Relaxed point defects in SnPOF7 (Pbca)

Each is one defect in a periodic cell, named by the atoms that it adds and removes. Nearby atoms may have rearranged, and its site needn't be the most stable one. Unless it was free, the lattice is the bulk crystal's, which may come from another functional.

Fe in place of one Sn atom (F56FeO8P8Sn7, charge -4), loosely relaxed in r2SCAN+rVV10:
80
Lattice="-10.0151 0 0 0 0 -10.4497 0 -11.0096 0" pbc="T T T"
F -7.291 -6.628 -10.087
F -7.177 -1.211 -10.08
Fe -8.175 -10.5 -9.985
O -9.03 -8.733 -9.955
F -2.606 -1.225 -9.978
Sn -6.552 -4.861 -9.89
O -5.71 -3.008 -9.931
F -4.645 -5.585 -9.389
F -5.206 -0.517 -9.262
F -9.811 -0.347 -9.249
F -9.885 -6.593 -9.051
P -5.937 -1.839 -8.999
P -9.297 -7.959 -8.753
F -3.572 -7.972 -8.512
F -7.432 -10.142 -8.346
F -7.001 -4.686 -8.021
F -4.86 -2.268 -7.914
F -7.053 -1.86 -7.937
F -0.325 -8.581 -7.828
F -8.189 -7.638 -7.784
F -5.624 -7.601 -7.821
F -9.705 -2.755 -7.682
F -1.998 -2.237 -7.632
F -2.803 -10.47 -7.481
F -1.915 -4.85 -7.472
P -4.207 -7.649 -7.129
F -4.379 -6.166 -6.667
P -0.793 -2.327 -6.726
F -2.614 -7.508 -6.599
F -0.472 -0.869 -6.464
F -5.408 -0.174 -6.354
F -9.748 -5.908 -6.207
O -4.545 -8.717 -6.113
Sn -3.543 -10.431 -5.698
F -7.011 -6.79 -5.566
Sn -1.854 -5.323 -5.51
O -0.902 -3.166 -5.541
F -8.181 -1.276 -5.47
F -2.881 -1.193 -5.29
F -7.967 -4.094 -5.011
F -7.295 -9.692 -4.893
F -3.902 -3.711 -4.879
O -5.623 -2.238 -4.779
F -2.122 -9.523 -4.742
Sn -6.612 -0.481 -4.687
Sn -8.441 -5.93 -4.638
O -9.432 -7.904 -4.507
F -4.753 -10.671 -4.045
F -5.571 -4.835 -4.017
F -9.726 -10.305 -3.874
P -5.149 -3.345 -3.865
F -0.108 -5.363 -3.717
P -9.587 -8.873 -3.429
F -7.754 -6.248 -2.854
F -6.31 -3.161 -2.771
F -4.089 -3.029 -2.773
F -7.036 -0.516 -2.803
F -5.96 -8.764 -2.628
F -0.789 -8.626 -2.563
F -3.301 -5.994 -2.639
F -1.421 -3.345 -2.632
F -9.085 -3.225 -2.484
F -8.47 -8.874 -2.419
F -3.749 -8.713 -2.37
F -1.67 -0.626 -2.233
P -0.297 -3.427 -1.624
P -5.026 -8.932 -1.409
F -9.277 -10.949 -1.175
F -5.512 -5.159 -1.193
F -0.302 -4.863 -1.173
F -4.477 -10.348 -1.087
Sn -3.645 -6.017 -0.736
F -6.374 -9.375 -0.528
O -4.767 -7.715 -0.545
F -2.89 -4.243 -0.491
O -0.399 -2.462 -0.532
Sn -1.089 -0.421 -0.39
F -8.147 -4.04 -0.182
F -1.641 -9.61 -0.093
F -2.051 -6.877 -0.102

Fe in place of one Sn atom (F56FeO8P8Sn7, charge -3, atomic moments summing to 4.9 μB), loosely relaxed in r2SCAN+rVV10:
80
Lattice="-10.0151 0 0 0 0 -10.4497 0 -11.0096 0" pbc="T T T"
F -7.134 -6.861 -10.158
F -1.992 -6.71 -10.173
F -2.805 -1.251 -10.133
Sn -6.65 -5.002 -9.981
O -5.819 -3.151 -9.971
Fe -8.232 -10.571 -9.783
O -9.293 -8.773 -9.781
F -7.355 -1.396 -9.77
F -5.257 -0.666 -9.402
F -4.714 -5.706 -9.339
F -9.623 -6.355 -9.211
F -0.122 -0.311 -9.187
P -5.81 -2.022 -8.974
P -9.481 -7.784 -8.737
F -4.524 -2.421 -8.171
F -7.107 -4.89 -8.116
F -7.897 -10.402 -8.004
F -3.352 -7.559 -7.962
F -9.288 -2.58 -7.951
F -0.695 -8.003 -7.881
F -5.677 -7.909 -7.85
F -8.368 -7.709 -7.715
F -2.044 -4.996 -7.701
F -1.45 -2.271 -7.726
F -6.69 -2.047 -7.72
F -2.653 -10.153 -7.557
P -4.48 -7.62 -6.958
P -0.184 -2.154 -6.756
F -5.055 -0.093 -6.749
F -4.69 -6.183 -6.543
F -0.543 -0.654 -6.518
F -9.733 -5.833 -6.369
O -4.334 -8.58 -5.873
F -8.832 -1.839 -5.909
Sn -3.374 -10.614 -5.818
Sn -1.601 -4.97 -5.822
O -0.599 -3.236 -5.774
F -7.083 -6.833 -5.554
F -2.234 -6.79 -5.601
F -2.905 -1.431 -5.444
F -7.948 -4.217 -4.957
F -3.133 -4.224 -4.932
Sn -6.765 -0.28 -4.907
F -1.98 -9.743 -4.823
O -5.79 -2.416 -4.828
Sn -8.587 -6.012 -4.651
O -9.577 -7.747 -4.313
F -4.667 -10.662 -4.234
F -7.685 -9.045 -4.053
F -0.452 -5.236 -4.079
F -5.45 -4.758 -3.985
F -9.456 -10.343 -3.816
P -5.616 -3.282 -3.676
P -9.205 -8.876 -3.365
F -6.836 -0.656 -2.933
F -7.978 -5.979 -2.809
F -4.409 -2.965 -2.805
F -1.699 -3.268 -2.67
F -9.356 -3.18 -2.664
F -3.25 -8.875 -2.618
F -0.558 -8.883 -2.567
F -6.723 -3.301 -2.638
F -5.614 -8.683 -2.537
F -3.16 -6.159 -2.421
F -1.664 -0.635 -2.276
F -8.446 -8.621 -2.04
P -4.407 -8.896 -1.658
P -0.519 -3.373 -1.734
F -0.491 -4.839 -1.369
F -4.487 -10.32 -1.193
F -5.435 -5.281 -1.193
F -9.318 -10.989 -0.985
O -4.34 -7.896 -0.581
O -0.503 -2.466 -0.59
Sn -3.53 -5.927 -0.548
F -8.207 -4.266 -0.385
F -2.958 -4.096 -0.424
Sn -1.235 -0.424 -0.401
F -1.935 -9.632 -0.249
F -6.827 -9.786 -0.137

Fe in place of one Sn atom (F56FeO8P8Sn7, charge -1, atomic moments summing to 4.9 μB), loosely relaxed in r2SCAN+rVV10:
80
Lattice="-10.0151 0 0 0 0 -10.4497 0 -11.0096 0" pbc="T T T"
F -2.89 -1.193 -10.202
F -7.119 -6.847 -10.12
F -2.016 -6.722 -10.108
Fe -8.279 -10.53 -9.865
O -9.301 -8.732 -9.854
Sn -6.638 -4.994 -9.918
O -5.827 -3.12 -9.911
F -7.402 -1.389 -9.831
F -4.708 -5.687 -9.277
F -5.368 -0.592 -9.297
F -9.627 -6.327 -9.226
F -0.198 -0.324 -9.245
P -5.927 -1.969 -8.94
P -9.478 -7.763 -8.784
F -7.919 -10.388 -8.099
F -7.141 -4.879 -8.061
F -9.474 -2.594 -7.951
F -4.682 -2.314 -8.036
F -0.691 -8.009 -7.926
F -3.368 -7.675 -7.936
F -1.804 -2.219 -7.942
F -5.715 -7.941 -7.82
F -8.373 -7.707 -7.75
F -6.886 -2.032 -7.739
F -2.992 -10.36 -7.617
F -2.018 -4.97 -7.626
P -0.609 -2.261 -7.031
P -4.508 -7.699 -6.949
F -0.387 -0.844 -6.586
F -4.626 -6.277 -6.473
F -9.694 -5.794 -6.38
F -5.374 -0.197 -6.356
O -4.378 -8.68 -5.867
O -0.698 -3.213 -5.913
Sn -3.443 -10.582 -5.764
Sn -1.594 -5.106 -5.756
F -6.979 -6.79 -5.555
F -2.868 -1.399 -5.572
F -2.16 -6.935 -5.546
F -8.1 -1.229 -5.436
F -1.958 -9.746 -4.889
F -3.072 -4.268 -4.878
F -7.927 -4.111 -4.947
F -7.107 -9.582 -4.829
Sn -8.477 -5.942 -4.724
Sn -6.545 -0.41 -4.686
O -9.387 -7.839 -4.556
O -5.64 -2.323 -4.607
F -4.609 -10.762 -4.074
F -0.381 -5.269 -4.094
F -5.446 -4.732 -3.992
F -9.581 -10.243 -3.943
P -9.481 -8.821 -3.469
P -5.541 -3.306 -3.523
F -8.027 -6.075 -2.86
F -6.875 -0.603 -2.797
F -1.665 -3.28 -2.675
F -3.336 -8.813 -2.63
F -0.677 -8.602 -2.596
F -6.694 -3.304 -2.55
F -9.328 -3.191 -2.617
F -4.337 -3.086 -2.64
F -8.338 -8.805 -2.49
F -5.686 -8.677 -2.506
F -3.102 -6.101 -2.368
F -1.707 -0.561 -2.36
P -0.509 -3.366 -1.704
P -4.467 -8.847 -1.629
F -0.482 -4.819 -1.299
F -4.502 -10.27 -1.155
F -9.41 -10.899 -1.062
F -5.417 -5.238 -1.146
O -4.38 -7.836 -0.57
O -0.536 -2.412 -0.598
Sn -3.525 -5.892 -0.495
Sn -1.309 -0.392 -0.471
F -2.923 -4.068 -0.358
F -6.896 -9.784 -0.283
F -1.953 -9.577 -0.339
F -8.188 -4.262 -0.349

Fe in place of one Sn atom (F56FeO8P8Sn7, charge +1, atomic moments summing to 2.9 μB), loosely relaxed in r2SCAN+rVV10:
80
Lattice="-10.0151 0 0 0 0 -10.4497 0 -11.0096 0" pbc="T T T"
F -7.146 -6.954 -10.136
F -1.942 -6.755 -10.13
F -3.111 -1.296 -10.102
F -8.195 -1.184 -10.121
Fe -8.701 -10.566 -9.949
Sn -6.572 -5.12 -9.92
O -9.375 -8.802 -9.84
O -5.654 -3.2 -9.786
F -4.645 -5.746 -9.294
F -0.332 -0.171 -9.298
F -9.593 -6.407 -9.222
F -5.46 -0.803 -9.187
P -9.493 -7.812 -8.727
P -5.513 -2.228 -8.698
F -8.109 -10.48 -8.348
F -7.014 -4.983 -8.058
F -0.697 -8.072 -7.89
F -3.331 -7.693 -7.928
F -1.63 -2.19 -7.93
F -8.348 -7.862 -7.756
F -5.676 -7.934 -7.799
F -9.304 -2.439 -7.811
F -4.294 -2.434 -7.84
F -6.658 -2.224 -7.715
F -2.971 -10.427 -7.622
F -1.975 -4.916 -7.626
P -4.46 -7.7 -6.928
P -0.499 -2.219 -6.928
F -4.573 -6.28 -6.451
F -0.378 -0.792 -6.461
F -9.655 -5.789 -6.398
F -5.334 -0.233 -6.368
O -4.34 -8.695 -5.857
O -0.617 -3.206 -5.856
Sn -3.407 -10.581 -5.751
Sn -1.553 -5.105 -5.755
F -2.103 -6.944 -5.586
F -6.964 -6.788 -5.597
F -2.854 -1.408 -5.565
F -7.999 -1.178 -5.611
F -1.914 -9.747 -4.898
F -7.086 -9.585 -4.863
F -3.033 -4.249 -4.894
F -7.874 -4.082 -4.942
Sn -8.435 -5.914 -4.731
Sn -6.52 -0.408 -4.675
O -9.361 -7.822 -4.598
O -5.63 -2.31 -4.586
F -4.608 -10.755 -4.066
F -0.34 -5.252 -4.09
F -9.57 -10.229 -3.959
F -5.414 -4.732 -4.005
P -9.475 -8.796 -3.51
P -5.522 -3.314 -3.521
F -7.997 -6.076 -2.856
F -6.99 -0.569 -2.813
F -3.322 -8.818 -2.676
F -1.652 -3.266 -2.694
F -0.673 -8.575 -2.634
F -5.674 -8.47 -2.632
F -4.314 -3.095 -2.639
F -9.306 -3.047 -2.569
F -8.341 -8.79 -2.51
F -6.667 -3.322 -2.538
F -3.013 -6.059 -2.378
F -1.94 -0.511 -2.42
P -4.49 -8.737 -1.734
P -0.511 -3.272 -1.713
F -4.718 -10.148 -1.239
F -0.409 -4.684 -1.218
F -9.634 -10.705 -1.064
F -5.365 -5.236 -1.133
O -4.364 -7.775 -0.637
O -0.626 -2.264 -0.638
Sn -3.428 -5.878 -0.505
Sn -1.651 -0.453 -0.526
F -2.124 -9.626 -0.254
F -8.055 -4.19 -0.268
F -2.863 -4.046 -0.312
F -7.296 -9.976 -0.246
